Relaxed structures from a DFT study of MeOH adsorbed on bare Ge(100), with buckled dimers (p(2×2))

They can include metastable forms and reference structures, such as a clean host or a free molecule. Learned potentials proposed many of the starting structures, and made any amorphous part.

A slab (CGe56H20O), relaxed in r2SCAN+rVV10 with the first 32 atoms held:
78
Lattice="11.3135 0 0 0 11.3135 0 0 0 27" pbc="T T F"
H 3.683 0.842 5.007
H 9.322 0.855 5
H 4.815 1.974 5.007
H 10.459 1.992 5
H 0.855 3.665 5
H 6.498 3.683 5.007
H 1.992 4.802 5
H 7.63 4.815 5.007
H 3.665 6.511 5
H 9.34 6.498 5.007
H 4.802 7.649 5
H 10.472 7.63 5.007
H 0.842 9.34 5.007
H 6.511 9.322 5
H 1.974 10.472 5.007
H 7.649 10.459 5
Ge 2.828 0 5.938
Ge 8.485 0 5.938
Ge 0 2.828 5.938
Ge 5.657 2.828 5.938
Ge 2.828 5.657 5.938
Ge 8.485 5.657 5.938
Ge 0 8.485 5.938
Ge 5.657 8.485 5.938
Ge 1.414 1.414 7.353
Ge 7.071 1.414 7.353
Ge 4.243 4.243 7.353
Ge 9.899 4.243 7.353
Ge 1.414 7.071 7.353
Ge 7.071 7.071 7.353
Ge 4.243 9.899 7.353
Ge 9.899 9.899 7.353
Ge 11.305 0.009 8.761
Ge 8.532 2.786 8.76
Ge 2.783 2.873 8.759
Ge 0.008 5.651 8.759
Ge 5.649 5.666 8.762
Ge 2.873 8.444 8.762
Ge 8.441 8.527 8.762
Ge 5.665 11.296 8.756
Ge 4.221 1.426 10.067
Ge 7.099 4.223 10.08
Ge 9.876 7.088 10.083
Ge 1.436 9.879 10.085
Ge 9.922 1.394 10.264
Ge 1.391 4.269 10.261
Ge 4.264 7.053 10.264
Ge 7.046 9.916 10.264
Ge 5.649 2.819 11.434
Ge 2.821 0.012 11.473
Ge 8.473 5.676 11.473
Ge 11.309 8.487 11.466
Ge 8.474 0.006 11.713
Ge 11.304 2.847 11.723
Ge 2.828 5.659 11.718
Ge 5.655 8.483 11.734
Ge 7.096 1.579 13.041
Ge 4.251 4.084 12.995
Ge 1.566 1.476 13.068
Ge 9.726 4.215 13.063
Ge 7.229 7.093 13.064
Ge 1.432 7.222 13.06
Ge 9.859 9.755 13.05
Ge 4.081 9.877 13.063
Ge 4.962 0.706 13.829
Ge 10.6 6.354 13.842
Ge 0.674 10.653 13.836
Ge 6.321 4.993 13.982
Ge 3.299 2.419 14.641
Ge 8.048 3.244 14.682
Ge 8.926 8.054 14.669
Ge 2.346 8.958 14.652
H 3.721 6.203 15.355
H 5.034 7.386 15.597
O 5.596 5.456 15.937
C 4.569 6.483 15.982
H 5.221 4.624 16.264
H 4.257 6.629 17.015

A slab (CGe56H20O), relaxed in r2SCAN+rVV10 with the first 32 atoms held:
78
Lattice="11.3135 0 0 0 11.3135 0 0 0 27" pbc="T T F"
H 3.683 0.842 5.007
H 9.322 0.855 5
H 4.815 1.974 5.007
H 10.459 1.992 5
H 0.855 3.665 5
H 6.498 3.683 5.007
H 1.992 4.802 5
H 7.63 4.815 5.007
H 3.665 6.511 5
H 9.34 6.498 5.007
H 4.802 7.649 5
H 10.472 7.63 5.007
H 0.842 9.34 5.007
H 6.511 9.322 5
H 1.974 10.472 5.007
H 7.649 10.459 5
Ge 2.828 0 5.938
Ge 8.485 0 5.938
Ge 0 2.828 5.938
Ge 5.657 2.828 5.938
Ge 2.828 5.657 5.938
Ge 8.485 5.657 5.938
Ge 0 8.485 5.938
Ge 5.657 8.485 5.938
Ge 1.414 1.414 7.353
Ge 7.071 1.414 7.353
Ge 4.243 4.243 7.353
Ge 9.899 4.243 7.353
Ge 1.414 7.071 7.353
Ge 7.071 7.071 7.353
Ge 4.243 9.899 7.353
Ge 9.899 9.899 7.353
Ge 11.304 0.008 8.762
Ge 8.528 2.782 8.76
Ge 2.787 2.873 8.761
Ge 0.018 5.648 8.756
Ge 5.648 5.665 8.762
Ge 2.87 8.44 8.762
Ge 8.441 8.531 8.76
Ge 5.663 11.306 8.758
Ge 4.227 1.439 10.083
Ge 7.091 4.216 10.08
Ge 9.889 7.094 10.068
Ge 1.435 9.878 10.086
Ge 9.919 1.391 10.264
Ge 1.398 4.268 10.264
Ge 4.26 7.05 10.264
Ge 7.045 9.923 10.261
Ge 8.496 5.666 11.433
Ge 2.826 0.006 11.465
Ge 5.639 2.841 11.473
Ge 11.303 8.493 11.474
Ge 8.466 0.01 11.723
Ge 11.308 2.839 11.714
Ge 2.831 5.658 11.734
Ge 5.653 8.486 11.717
Ge 9.734 4.217 13.041
Ge 7.229 7.063 12.992
Ge 1.558 1.453 13.051
Ge 7.097 1.588 13.064
Ge 4.222 4.085 13.065
Ge 1.438 7.231 13.065
Ge 9.836 9.747 13.069
Ge 4.09 9.881 13.06
Ge 4.957 0.713 13.841
Ge 10.608 6.351 13.83
Ge 0.661 10.638 13.837
Ge 6.323 4.994 13.981
Ge 8.892 8.012 14.639
Ge 3.259 2.389 14.67
Ge 8.068 3.266 14.683
Ge 2.354 8.965 14.654
H 5.159 7.618 15.363
H 3.952 6.322 15.58
O 5.872 5.728 15.935
C 4.86 6.768 15.979
H 6.708 6.091 16.265
H 4.707 7.072 17.012

A slab (CGe56H20O), relaxed in r2SCAN+rVV10 with the first 32 atoms held:
78
Lattice="11.3135 0 0 0 11.3135 0 0 0 27" pbc="T T F"
H 3.683 0.842 5.007
H 9.322 0.855 5
H 4.815 1.974 5.007
H 10.459 1.992 5
H 0.855 3.665 5
H 6.498 3.683 5.007
H 1.992 4.802 5
H 7.63 4.815 5.007
H 3.665 6.511 5
H 9.34 6.498 5.007
H 4.802 7.649 5
H 10.472 7.63 5.007
H 0.842 9.34 5.007
H 6.511 9.322 5
H 1.974 10.472 5.007
H 7.649 10.459 5
Ge 2.828 0 5.938
Ge 8.485 0 5.938
Ge 0 2.828 5.938
Ge 5.657 2.828 5.938
Ge 2.828 5.657 5.938
Ge 8.485 5.657 5.938
Ge 0 8.485 5.938
Ge 5.657 8.485 5.938
Ge 1.414 1.414 7.353
Ge 7.071 1.414 7.353
Ge 4.243 4.243 7.353
Ge 9.899 4.243 7.353
Ge 1.414 7.071 7.353
Ge 7.071 7.071 7.353
Ge 4.243 9.899 7.353
Ge 9.899 9.899 7.353
Ge 11.307 0.008 8.758
Ge 8.53 2.783 8.76
Ge 2.788 2.873 8.761
Ge 0.009 5.649 8.761
Ge 5.64 5.665 8.756
Ge 2.871 8.441 8.761
Ge 8.443 8.531 8.76
Ge 5.667 11.305 8.762
Ge 4.222 1.435 10.085
Ge 7.083 4.22 10.068
Ge 9.879 7.097 10.08
Ge 1.43 9.875 10.082
Ge 9.926 1.391 10.261
Ge 1.397 4.264 10.264
Ge 4.26 7.046 10.264
Ge 7.052 9.922 10.264
Ge 8.476 5.646 11.435
Ge 5.668 2.82 11.473
Ge 0.018 8.473 11.471
Ge 2.831 11.308 11.465
Ge 0.005 2.827 11.718
Ge 2.827 5.655 11.733
Ge 5.664 8.474 11.714
Ge 8.505 11.304 11.723
Ge 9.744 4.25 12.996
Ge 7.239 7.098 13.041
Ge 4.1 9.86 13.05
Ge 1.569 1.434 13.06
Ge 7.135 1.567 13.068
Ge 4.222 4.083 13.064
Ge 1.436 7.23 13.06
Ge 9.876 9.727 13.063
Ge 4.997 0.675 13.837
Ge 6.365 4.964 13.83
Ge 0.702 10.602 13.84
Ge 10.651 6.321 13.98
Ge 8.078 3.3 14.64
Ge 3.305 2.349 14.653
Ge 8.906 8.048 14.683
Ge 2.399 8.924 14.668
H 0.541 3.716 15.371
H 1.734 5.029 15.564
O 11.123 5.602 15.934
C 0.836 4.575 15.976
H 10.296 5.233 16.277
H 1.004 4.282 17.011
